Relaxed structures: Ni(001) on Zr-ended CaZrO3(010) (orthorhombic perovskite structure)

The metal film is strained to fit the substrate, and the learned potential PET-MAD placed it. DFT then relaxed the substrate's upper half and the film's two nearest planes, with the rest of the film rigid.

The interface (24 Ca, 64 Ni, 72 O and 24 Zr atoms), relaxed in r2SCAN+rVV10:
184
Lattice="5.5648 0 0 0 17.2659 0 0 0 32.5002" pbc="T T F"
O 3.323 2.582 5.5
O 5.023 5.46 5.5
O 3.323 8.337 5.5
O 5.023 11.215 5.5
O 3.323 14.093 5.5
O 5.023 16.97 5.5
Ca 2.917 0.357 5.663
Ca 5.43 3.235 5.663
Ca 2.917 6.112 5.663
Ca 5.43 8.99 5.663
Ca 2.917 11.867 5.663
Ca 5.43 14.745 5.663
O 1.04 1.773 7.01
O 1.742 4.651 7.01
O 1.04 7.528 7.01
O 1.742 10.406 7.01
O 1.04 13.284 7.01
O 1.742 16.161 7.01
Zr 0.019 0.017 7.43
Zr 2.763 2.894 7.43
Zr 0.019 5.772 7.43
Zr 2.763 8.65 7.43
Zr 0.019 11.527 7.43
Zr 2.763 14.405 7.43
O 3.821 1.076 7.862
O 4.525 3.954 7.862
O 3.821 6.832 7.862
O 4.525 9.709 7.862
O 3.821 12.587 7.862
O 4.525 15.465 7.862
O 0.599 0.243 9.471
Ca 5.496 2.574 9.476
O 2.183 3.121 9.471
Ca 2.85 5.451 9.477
O 0.599 5.999 9.471
Ca 5.496 8.329 9.476
O 2.183 8.876 9.471
Ca 2.85 11.207 9.477
O 0.599 11.754 9.471
Ca 5.496 14.084 9.476
O 2.183 14.632 9.471
Ca 2.85 16.962 9.477
O 3.879 1.15 11
O 4.468 4.028 11
O 3.879 6.906 11
O 4.468 9.783 11
O 3.879 12.661 11
O 4.468 15.539 11
Zr 2.779 2.876 11.458
Zr 0.003 5.753 11.459
Zr 2.779 8.631 11.458
Zr 0.003 11.509 11.459
Zr 2.779 14.386 11.458
Zr 0.003 17.264 11.459
O 1.095 1.729 11.929
O 1.687 4.607 11.929
O 1.095 7.484 11.929
O 1.687 10.362 11.929
O 1.095 13.24 11.929
O 1.687 16.117 11.929
Ca 2.702 0.289 13.468
O 3.369 2.63 13.479
Ca 0.066 3.176 13.453
O 4.96 5.501 13.463
Ca 2.708 6.063 13.466
O 3.393 8.385 13.452
Ca 0.079 8.945 13.471
O 4.957 11.283 13.453
Ca 2.708 11.825 13.459
O 3.387 14.176 13.468
Ca 0.081 14.688 13.461
O 4.965 17.035 13.479
O 1.064 1.747 15.021
O 1.672 4.598 14.998
O 1.107 7.476 15.011
O 1.69 10.365 14.977
O 1.109 13.246 14.986
O 1.682 16.133 15.029
Zr 5.561 5.766 15.441
Zr 2.802 8.661 15.437
Zr 0.001 11.526 15.442
Zr 5.55 0 15.467
Zr 2.759 2.876 15.451
Zr 2.788 14.392 15.467
O 3.861 1.161 15.935
O 4.42 4.048 15.917
O 3.886 6.906 15.877
O 4.503 9.767 15.857
O 3.873 12.659 15.892
O 4.471 15.551 15.951
Ca 5.424 2.615 17.421
Ca 2.884 5.503 17.416
Ca 5.527 8.346 17.44
O 2.197 8.882 17.436
O 0.608 11.75 17.435
O 0.626 0.309 17.495
O 2.096 3.146 17.515
O 0.626 5.943 17.472
Ca 2.864 11.235 17.486
Ca 5.485 14.083 17.53
O 2.178 14.618 17.474
Ca 2.858 16.956 17.51
O 3.992 7.031 18.821
O 4.439 9.878 18.808
O 3.974 1.307 18.869
O 4.332 4.168 18.885
O 3.954 12.759 18.883
O 4.388 15.653 18.94
Zr 2.803 2.87 19.402
Zr 5.537 5.784 19.42
Zr 2.846 8.635 19.394
Zr 0.016 11.455 19.397
Zr 2.776 14.32 19.445
Zr 5.561 17.221 19.41
O 1.117 7.545 19.728
O 1.819 10.496 19.71
O 0.999 13.307 19.727
O 1.727 16.192 19.762
O 1.672 4.678 20.115
O 1.117 1.748 20.173
Ni 2.794 5.405 21.644
Ni 2.162 10.672 21.6
Ni 0.674 13.192 21.626
Ni 1.271 7.681 21.655
Ni 1.495 16.075 21.675
Ni 5.505 1.299 21.756
Ni 0.638 4.365 21.792
Ni 3.535 0.057 21.865
Ni 2.141 2.123 21.867
Ni 4.139 3.312 21.941
Ni 5.475 9.807 21.911
Ni 4.184 11.944 21.889
Ni 4.838 15.192 21.893
Ni 4.815 6.5 21.968
Ni 3.476 8.618 22.005
Ni 2.836 14.051 22.061
Ni 1.754 0.533 23.548
Ni 2.417 3.851 23.538
Ni 1.03 6.006 23.521
Ni 1.704 9.231 23.529
Ni 0.344 11.434 23.496
Ni 2.431 12.377 23.54
Ni 5.24 16.817 23.513
Ni 3.829 1.665 23.559
Ni 0.356 2.763 23.593
Ni 4.525 4.893 23.585
Ni 3.089 6.999 23.559
Ni 5.219 8.137 23.584
Ni 3.791 10.325 23.561
Ni 4.569 13.53 23.573
Ni 1.044 14.642 23.564
Ni 3.133 15.739 23.587
Ni 3.475 0.052 25.318
Ni 5.561 1.131 25.318
Ni 2.083 2.21 25.318
Ni 4.17 3.289 25.318
Ni 0.692 4.368 25.318
Ni 2.779 5.447 25.318
Ni 4.866 6.526 25.318
Ni 1.388 7.606 25.318
Ni 3.475 8.685 25.318
Ni 5.561 9.764 25.318
Ni 2.083 10.843 25.318
Ni 4.17 11.922 25.318
Ni 0.692 13.001 25.318
Ni 2.779 14.08 25.318
Ni 4.866 15.159 25.318
Ni 1.388 16.238 25.318
Ni 1.736 0.591 27.051
Ni 3.822 1.67 27.051
Ni 0.345 2.749 27.051
Ni 2.431 3.829 27.051
Ni 4.518 4.908 27.051
Ni 1.04 5.987 27.051
Ni 3.127 7.066 27.051
Ni 5.214 8.145 27.051
Ni 1.736 9.224 27.051
Ni 3.822 10.303 27.051
Ni 0.345 11.382 27.051
Ni 2.431 12.461 27.051
Ni 4.518 13.541 27.051
Ni 1.04 14.62 27.051
Ni 3.127 15.699 27.051
Ni 5.214 16.778 27.051

The substrate's slab alone (24 Ca, 72 O and 24 Zr atoms), relaxed in r2SCAN+rVV10:
120
Lattice="5.5648 0 0 0 17.2659 0 0 0 32.5002" pbc="T T F"
O 3.323 2.582 5.5
O 5.023 5.46 5.5
O 3.323 8.337 5.5
O 5.023 11.215 5.5
O 3.323 14.093 5.5
O 5.023 16.97 5.5
Ca 2.917 0.357 5.663
Ca 5.43 3.235 5.663
Ca 2.917 6.112 5.663
Ca 5.43 8.99 5.663
Ca 2.917 11.867 5.663
Ca 5.43 14.745 5.663
O 1.04 1.773 7.01
O 1.742 4.651 7.01
O 1.04 7.528 7.01
O 1.742 10.406 7.01
O 1.04 13.284 7.01
O 1.742 16.161 7.01
Zr 0.019 0.017 7.43
Zr 2.763 2.894 7.43
Zr 0.019 5.772 7.43
Zr 2.763 8.65 7.43
Zr 0.019 11.527 7.43
Zr 2.763 14.405 7.43
O 3.821 1.076 7.862
O 4.525 3.954 7.863
O 3.821 6.832 7.862
O 4.525 9.709 7.863
O 3.821 12.587 7.862
O 4.525 15.465 7.863
O 0.599 0.243 9.471
Ca 5.496 2.574 9.476
O 2.183 3.121 9.471
Ca 2.85 5.451 9.477
O 0.599 5.999 9.471
Ca 5.496 8.329 9.476
O 2.183 8.876 9.471
Ca 2.85 11.207 9.477
O 0.599 11.754 9.471
Ca 5.496 14.084 9.476
O 2.183 14.632 9.471
Ca 2.85 16.962 9.477
O 3.879 1.15 11
O 4.468 4.028 11
O 3.879 6.906 11
O 4.468 9.783 11
O 3.879 12.661 11
O 4.468 15.539 11
Zr 2.779 2.876 11.458
Zr 0.003 5.753 11.459
Zr 2.779 8.631 11.458
Zr 0.003 11.509 11.459
Zr 2.779 14.386 11.458
Zr 0.003 17.264 11.459
O 1.095 1.729 11.929
O 1.687 4.607 11.929
O 1.095 7.484 11.929
O 1.687 10.362 11.929
O 1.095 13.24 11.929
O 1.687 16.117 11.929
Ca 2.706 0.3 13.465
O 3.387 2.635 13.465
Ca 0.076 3.178 13.465
O 4.96 5.513 13.465
Ca 2.706 6.056 13.465
O 3.387 8.391 13.465
Ca 0.076 8.933 13.465
O 4.96 11.268 13.465
Ca 2.706 11.811 13.465
O 3.387 14.146 13.465
Ca 0.076 14.688 13.465
O 4.96 17.024 13.465
O 1.128 1.696 14.967
O 1.654 4.574 14.966
O 1.128 7.452 14.967
O 1.654 10.329 14.966
O 1.128 13.207 14.967
O 1.654 16.084 14.966
Zr 5.562 0.015 15.444
Zr 2.785 2.892 15.444
Zr 5.562 5.77 15.444
Zr 2.785 8.648 15.444
Zr 5.562 11.525 15.444
Zr 2.785 14.403 15.444
O 3.899 1.172 15.947
O 4.448 4.049 15.948
O 3.899 6.927 15.947
O 4.448 9.805 15.948
O 3.899 12.682 15.947
O 4.448 15.56 15.948
O 0.634 0.221 17.46
O 2.148 3.099 17.46
O 0.634 5.977 17.46
O 2.148 8.854 17.46
O 0.634 11.732 17.46
O 2.148 14.61 17.46
Ca 5.408 2.624 17.583
Ca 2.939 5.502 17.583
Ca 5.408 8.379 17.583
Ca 2.939 11.257 17.583
Ca 5.408 14.135 17.583
Ca 2.939 17.012 17.583
O 3.983 1.303 19.013
O 4.364 4.181 19.013
O 3.983 7.059 19.013
O 4.364 9.936 19.013
O 3.983 12.814 19.013
O 4.364 15.692 19.013
Zr 2.654 2.866 19.369
Zr 0.129 5.743 19.369
Zr 2.654 8.621 19.369
Zr 0.129 11.498 19.369
Zr 2.654 14.376 19.369
Zr 0.129 17.254 19.369
O 1.073 1.756 19.832
O 1.71 4.634 19.832
O 1.073 7.511 19.832
O 1.71 10.389 19.832
O 1.073 13.267 19.832
O 1.71 16.145 19.832

The strained film alone (64 Ni atoms), relaxed in r2SCAN+rVV10:
64
Lattice="5.5648 0 0 0 17.2659 0 0 0 32.5002" pbc="T T F"
Ni 0.946 0.041 21.84
Ni 3.033 1.12 21.84
Ni 5.12 2.199 21.84
Ni 1.642 3.278 21.84
Ni 3.728 4.357 21.84
Ni 0.25 5.437 21.84
Ni 2.337 6.516 21.84
Ni 4.424 7.595 21.84
Ni 0.946 8.674 21.84
Ni 3.033 9.753 21.84
Ni 5.12 10.832 21.84
Ni 1.642 11.911 21.84
Ni 3.728 12.99 21.84
Ni 0.25 14.07 21.84
Ni 2.337 15.149 21.84
Ni 4.424 16.228 21.84
Ni 4.772 0.581 23.52
Ni 1.294 1.66 23.52
Ni 3.381 2.739 23.52
Ni 5.467 3.818 23.52
Ni 1.989 4.897 23.52
Ni 4.076 5.976 23.52
Ni 0.598 7.055 23.52
Ni 2.685 8.134 23.52
Ni 4.772 9.214 23.52
Ni 1.294 10.293 23.52
Ni 3.38 11.372 23.52
Ni 5.467 12.451 23.52
Ni 1.989 13.53 23.52
Ni 4.076 14.609 23.52
Ni 0.598 15.688 23.52
Ni 2.685 16.767 23.52
Ni 0.945 0.04 25.29
Ni 3.032 1.12 25.29
Ni 5.119 2.199 25.29
Ni 1.641 3.278 25.29
Ni 3.728 4.357 25.29
Ni 0.25 5.436 25.29
Ni 2.337 6.515 25.29
Ni 4.423 7.594 25.29
Ni 0.945 8.673 25.29
Ni 3.032 9.752 25.29
Ni 5.119 10.832 25.29
Ni 1.641 11.911 25.29
Ni 3.728 12.99 25.29
Ni 0.25 14.069 25.29
Ni 2.337 15.148 25.29
Ni 4.423 16.227 25.29
Ni 4.771 0.58 27.023
Ni 1.293 1.659 27.023
Ni 3.38 2.738 27.023
Ni 5.467 3.817 27.023
Ni 1.989 4.896 27.023
Ni 4.076 5.976 27.023
Ni 0.598 7.055 27.023
Ni 2.684 8.134 27.023
Ni 4.771 9.213 27.023
Ni 1.293 10.292 27.023
Ni 3.38 11.371 27.023
Ni 5.467 12.45 27.023
Ni 1.989 13.529 27.023
Ni 4.076 14.608 27.023
Ni 0.598 15.688 27.023
Ni 2.684 16.767 27.023
